Relaxed surfaces of ZrW2N4 (Cc)

Miller indices refer to the conventional cell with roughly a = 11.6 Å, b = 5.8 Å, c = 5.0 Å, beta = 106.8°. A slab's termination, or an adsorbate's site, needn't be the most stable one. Unless it was free, the lattice is the bulk crystal's, which may come from another functional.

A (100) slab (16 N, 8 W and 4 Zr atoms), relaxed in r2SCAN with the first 10 atoms held:
28
Lattice="5.0113 0 0 0 5.7687 0 0 0 26.1057" pbc="T T F"
N 3.404 0.708 11.585
N 0.917 2.214 11.644
N 3.423 3.554 11.644
N 0.898 5.061 11.585
Zr 4.329 1.814 13.053
Zr 1.823 3.954 13.053
N 0.212 0.728 14.618
N 2.755 2.216 14.58
N 0.249 3.552 14.58
N 2.717 5.041 14.618
Zr 0.081 0.728 7.806
N 3.485 0.727 9.033
N 0.882 2.116 9.045
N 0.894 5.101 9.036
N 3.417 3.6 9.096
W 2.589 2.177 10.287
W 0.04 3.612 10.291
W 2.604 5.034 10.288
W 0.093 0.72 10.428
W 1.906 0.753 15.825
W 4.38 5.041 15.831
W 1.918 3.568 15.909
W 4.392 2.168 15.964
N 2.71 2.14 17.093
N 0.234 0.709 17.156
N 0.22 3.627 17.187
N 2.739 5.066 17.156
Zr 1.081 5.076 18.256

A (010) slab (32 N, 16 W and 8 Zr atoms), relaxed in r2SCAN:
56
Lattice="5.0113 0 0 1.3681 11.1057 0 0 0 25.2011" pbc="T T F"
N 2.838 4.382 6.674
N 1.573 1.558 7.513
N 4.867 7.113 7.463
W 3.01 2.846 7.6
N 4.848 9.746 7.636
W 1.192 8.428 7.677
Zr 3.573 5.656 8.072
Zr 2.43 0.052 8.695
N 2.25 7.083 8.885
W 3.864 8.35 8.935
W 0.724 2.61 9.03
N 4.126 3.862 8.971
N 4.076 1.343 9.081
N 2.228 9.619 9.119
N 4.686 6.969 10.318
N 1.529 1.355 10.434
N 1.505 3.938 10.427
W 1.412 8.193 10.42
N 4.739 9.533 10.43
W 3.19 2.692 10.46
Zr 6.295 11.037 10.818
Zr 5.597 5.516 11.516
N 4.011 1.43 11.909
W 0.7 2.658 11.892
N 4.045 3.991 11.929
N 2.216 6.884 11.925
W 3.864 8.226 11.861
N 2.197 9.453 11.895
N 1.506 1.43 13.292
W 3.205 2.658 13.309
N 1.539 3.991 13.273
N 4.722 6.884 13.276
W 1.359 8.226 13.34
N 4.703 9.453 13.306
Zr 3.091 5.516 13.686
Zr 3.789 11.037 14.383
W 0.684 2.692 14.741
N 4.034 1.355 14.767
N 4.011 3.938 14.774
W 3.918 8.193 14.781
N 2.234 9.533 14.771
N 2.181 6.969 14.883
N 1.57 1.343 16.12
N 4.733 9.619 16.082
W 3.23 2.61 16.171
N 1.62 3.862 16.23
N 4.756 7.083 16.316
W 1.359 8.35 16.266
Zr 4.936 0.052 16.506
Zr 1.067 5.656 17.13
W 3.697 8.428 17.524
W 0.505 2.846 17.601
N 2.343 9.746 17.565
N 4.079 1.558 17.688
N 2.362 7.113 17.738
N 5.343 4.382 18.527

A (100) slab (16 N, 8 W and 4 Zr atoms), relaxed in r2SCAN with the first 14 atoms held:
28
Lattice="5.0113 0 0 0 5.7687 0 0 0 24.5789" pbc="T T F"
N 1.601 0.67 10.117
N 4.088 2.176 10.058
N 1.582 3.592 10.058
N 4.107 5.099 10.117
Zr 0.002 1.07 11.526
Zr 2.507 4.699 11.526
N 3.439 0.668 13.053
N 0.896 2.157 13.091
N 3.401 3.612 13.091
N 0.933 5.101 13.053
W 2.569 2.154 14.323
W 0.063 3.615 14.323
W 0.091 0.718 14.388
W 2.596 5.051 14.388
N 4.045 2.155 7.638
N 1.539 3.613 7.638
N 1.523 0.705 7.659
N 4.028 5.063 7.659
W 3.239 0.735 8.741
W 0.763 2.176 8.748
W 3.269 3.592 8.748
W 0.734 5.033 8.741
N 3.402 0.697 15.636
N 0.896 5.072 15.636
N 0.911 2.226 15.676
N 3.417 3.543 15.676
Zr 4.276 1.92 16.985
Zr 1.771 3.849 16.985

A (001) slab (24 N, 12 W and 6 Zr atoms), relaxed in r2SCAN with the first 17 atoms held:
42
Lattice="5.7687 0 0 -2.8843 5.844 0 0 0 29.2375" pbc="T T F"
Zr -1.07 2.335 11.852
N 3.612 4.101 12.214
N 0.668 4.076 12.262
W 3.602 0.019 13.426
W -2.154 5.793 13.42
N 2.176 1.433 13.812
N -0.67 1.494 13.812
Zr 1.07 3.116 14.233
N -0.668 4.857 14.642
N 2.157 4.882 14.595
W 5.038 0.73 15.801
W 2.167 0.8 15.807
N 3.592 2.214 16.193
N 0.67 2.275 16.192
Zr -1.07 3.897 16.614
N 0.668 5.638 17.023
N -2.157 5.663 16.976
N 0.658 2.825 7.501
W 0.729 4.206 8.694
W 3.578 4.139 8.836
N -0.761 5.652 8.937
N 2.238 5.647 8.96
Zr 0.794 1.417 9.159
N 2.127 3.241 9.89
N -0.669 3.276 9.928
W -0.722 5.107 11.038
W 2.13 4.978 11.058
N 3.597 0.635 11.425
N 0.645 0.702 11.365
W 0.728 1.514 18.17
W 3.597 1.576 18.194
N -0.692 3.047 18.594
N 2.183 2.984 18.598
Zr 1.08 4.683 19.018
N 2.205 0.553 19.385
N 5.052 0.612 19.37
W -0.702 2.309 20.56
W 2.16 2.341 20.562
N 0.517 3.978 20.906
N 3.554 3.552 21.211
Zr -1.195 5.31 21.153
N 0.784 1.359 21.62

A (101) slab (48 N, 24 W and 12 Zr atoms), relaxed in r2SCAN with the first 32 atoms held:
84
Lattice="5.7687 0 0 0 14.0797 0 0 0 26.8053" pbc="T T F"
N 3.612 6.398 11.4
N 5.041 13.438 11.4
N 0.668 6.391 11.453
N 2.216 13.431 11.453
Zr 4.699 4.614 11.657
Zr 3.954 11.654 11.657
N 0.67 2.945 11.808
N 3.592 2.888 11.829
N 5.061 9.928 11.829
N 2.214 9.985 11.808
W 2.167 1.427 11.944
W 0.718 8.466 11.944
W 5.038 1.359 11.962
W 3.615 8.399 11.962
N 0.728 0.899 13.376
N 3.552 0.891 13.429
N 2.157 7.939 13.376
N 5.101 7.931 13.429
Zr 1.07 6.154 13.633
Zr 1.814 13.194 13.633
N 2.176 4.428 13.806
N 5.099 4.486 13.784
N 0.708 11.468 13.806
N 3.554 11.526 13.784
W 0.73 2.899 13.939
W 3.602 2.967 13.921
W 2.154 9.939 13.939
W 5.051 10.007 13.921
N 2.216 2.432 15.406
N 5.041 2.439 15.353
N 0.668 9.471 15.406
N 3.612 9.479 15.353
N 0.033 3.331 7.609
N 2.851 10.371 7.609
Zr 5.102 1.346 7.716
Zr 3.551 8.386 7.716
N 2.236 6.75 7.814
N 5.046 6.781 7.783
N 0.649 13.789 7.814
N 3.607 13.821 7.783
W 0.705 5.32 8.015
W 2.18 12.359 8.015
W 3.678 5.276 8.108
W 4.975 12.316 8.108
N 2.165 4.786 9.419
N 0.719 11.826 9.419
N 5.13 4.894 9.543
N 3.523 11.934 9.543
Zr 0.955 3.073 9.663
Zr 1.93 10.113 9.663
N 2.151 1.346 9.84
N 5.084 1.35 9.805
N 0.733 8.386 9.84
N 3.569 8.39 9.805
W 2.146 6.815 9.975
W 5.079 6.946 9.96
W 0.739 13.855 9.975
W 3.574 13.986 9.96
Zr 4.023 0.625 15.556
Zr 4.63 7.665 15.556
N 0.655 6.012 15.751
N 3.536 5.971 15.845
N 5.117 13.01 15.845
N 2.229 13.052 15.751
W 5.009 4.428 15.931
W 2.144 4.498 15.919
W 0.74 11.538 15.919
W 3.644 11.468 15.931
N 0.718 3.998 17.341
N 2.166 11.038 17.341
N 3.521 4.026 17.369
N 5.132 11.066 17.369
N 3.5 0.653 17.541
Zr 1.929 2.033 17.53
N 5.153 7.693 17.541
Zr 0.956 9.073 17.53
W 0.63 5.991 17.879
W 3.626 5.995 17.93
W 2.254 13.031 17.879
W 5.027 13.035 17.93
N 0.772 0.344 18.103
N 2.113 7.384 18.103
N 5.035 5.725 19.176
N 3.618 12.765 19.176
